Relaxed structures: R-3m Bi2Te3(0001) on P63/mmc LaSeF(0001)

2 cells of Bi2Te3(0001) on 2 of LaSeF(0001), with [1-210] along [2-1-10]; the film is strained by −4.3% and −4.3% in the plane and +4.9% along its normal. The learned potential PET-MAD placed the film on the substrate, for up to three pairs of terminations. DFT then relaxed up to 6 Å on each side of the interface, with the rest of the substrate held and the rest of the film rigid, and the same atoms of each slab alone.

The interface (12 Bi, 10 F, 10 La, 10 Se and 18 Te atoms), relaxed in r2SCAN+rVV10:
60
Lattice="-2.1027 3.642 0 -6.308 -3.642 0 0 0 67.2" pbc="T T F"
F -5.739 -0.89 6.678
La -6.52 1.086 7.786
Se -4.24 -0.021 9.384
Se -0.001 0 9.461
La -6.312 -1.221 11.477
F -6.278 1.228 11.493
F -2.119 1.2 11.457
La -4.191 2.431 11.455
Se -4.205 0 13.524
Se 0 0 13.524
La -4.205 -2.428 15.573
F -6.308 -1.214 15.573
F -2.103 -1.214 15.573
La -2.103 1.214 15.573
Se -4.205 0 17.621
Se 0 0 17.621
F -4.205 -2.428 19.669
La -6.308 -1.214 19.669
La -2.103 -1.214 19.669
F -2.103 1.214 19.669
Se -4.205 0 21.718
Se 0 0 21.718
La -4.184 -2.416 23.754
F -6.326 -1.224 23.791
F -2.079 -1.2 23.768
La -2.107 1.211 23.762
Se -4.176 0.017 25.784
Se -6.302 -3.638 25.866
La -6.095 -1.091 27.423
F -4.648 -2.683 28.455
Te -4.49 -0.152 30.641
Te -0.359 -0.193 30.641
Bi -4.531 -2.603 32.373
Bi -2.413 1.047 32.493
Te -6.619 -1.38 34.562
Te -2.432 -1.39 34.563
Bi -4.516 -0.167 36.688
Bi -0.311 -0.168 36.688
Te -4.52 -2.595 38.499
Te -2.417 1.047 38.499
Te -6.616 -1.378 41.663
Te -2.411 -1.378 41.663
Bi -4.511 -0.166 43.47
Bi -0.305 -0.166 43.47
Te -4.516 -2.595 45.598
Te -2.414 1.047 45.598
Bi -6.619 -1.381 47.725
Bi -2.414 -1.381 47.725
Te -4.52 -0.167 49.536
Te -0.314 -0.167 49.536
Te -4.513 -2.592 52.701
Te -2.411 1.05 52.701
Bi -6.614 -1.38 54.508
Bi -2.408 -1.379 54.508
Te -4.513 -0.164 56.63
Te -0.307 -0.164 56.63
Bi -4.509 -2.592 58.776
Bi -2.407 1.05 58.776
Te -6.615 -1.377 60.578
Te -2.41 -1.377 60.578

The strained slab of R-3m Bi2Te3(0001) alone (12 Bi and 18 Te atoms), relaxed in r2SCAN+rVV10:
30
Lattice="-2.1027 3.642 0 -6.308 -3.642 0 0 0 43.2" pbc="T T F"
Te -4.502 -0.155 6.623
Te -0.296 -0.153 6.622
Bi -4.5 -2.583 8.424
Bi -2.398 1.06 8.423
Te -6.608 -1.371 10.564
Te -2.401 -1.369 10.564
Bi -4.504 -0.159 12.688
Bi -0.298 -0.159 12.688
Te -4.507 -2.587 14.499
Te -2.405 1.055 14.499
Te -6.603 -1.369 17.664
Te -2.398 -1.369 17.664
Bi -4.498 -0.157 19.471
Bi -0.293 -0.157 19.471
Te -4.504 -2.586 21.598
Te -2.401 1.056 21.598
Bi -6.606 -1.373 23.726
Bi -2.401 -1.373 23.726
Te -4.507 -0.158 25.537
Te -0.302 -0.159 25.537
Te -4.501 -2.583 28.701
Te -2.398 1.059 28.701
Bi -6.601 -1.371 30.508
Bi -2.396 -1.371 30.508
Te -4.5 -0.155 32.631
Te -0.295 -0.155 32.631
Bi -4.497 -2.583 34.776
Bi -2.394 1.059 34.776
Te -6.603 -1.368 36.578
Te -2.397 -1.368 36.578

The interface (12 Bi, 10 F, 10 La, 10 Se and 18 Te atoms), relaxed in r2SCAN+rVV10:
60
Lattice="-2.1027 3.642 0 -6.308 -3.642 0 0 0 67.2" pbc="T T F"
Se -6.18 -3.568 7.331
F -2.372 -1.369 8.617
La -2.009 1.266 8.917
F -6.209 -1.161 9.255
La -6.407 1.154 9.36
Se -4.14 0.04 11.192
Se -0.072 -0.041 11.227
F -4.205 -2.428 13.26
La -6.308 -1.214 13.26
La -2.103 -1.214 13.26
F -2.103 1.214 13.26
Se -4.205 0 15.308
Se 0 0 15.308
La -4.205 -2.428 17.356
F -6.308 -1.214 17.356
F -2.103 -1.214 17.356
La -2.103 1.214 17.356
Se -4.205 0 19.404
Se 0 0 19.404
F -4.205 -2.428 21.453
La -6.308 -1.214 21.453
La -2.103 -1.214 21.453
F -2.103 1.214 21.453
Se -8.339 0.04 23.532
Se -4.269 -0.038 23.489
La -2.191 1.161 25.386
F -4.098 2.487 25.481
La -6.231 1.256 25.722
F -6.56 -1.361 26.058
Se -4.107 0.053 27.337
Te -1.98 1.262 29.905
Te -6.29 1.205 29.973
Bi -4.134 2.446 31.698
Bi -6.25 -1.202 31.777
Te -4.105 0.037 33.843
Te -8.351 0.014 33.901
Bi -6.223 1.241 35.998
Bi -2.017 1.241 35.998
Te -6.226 -1.187 37.808
Te -4.123 2.455 37.808
Te -8.322 0.031 40.973
Te -4.117 0.031 40.973
Bi -6.217 1.243 42.78
Bi -2.012 1.243 42.78
Te -6.223 -1.186 44.908
Te -4.12 2.456 44.908
Bi -8.325 0.027 47.035
Bi -4.12 0.027 47.035
Te -6.226 1.241 48.846
Te -2.021 1.241 48.846
Te -6.22 -1.183 52.01
Te -4.117 2.458 52.01
Bi -8.32 0.029 53.817
Bi -4.115 0.029 53.817
Te -6.219 1.244 55.94
Te -2.014 1.244 55.94
Bi -6.216 -1.183 58.085
Bi -4.113 2.458 58.085
Te -8.321 0.032 59.887
Te -4.116 0.032 59.887
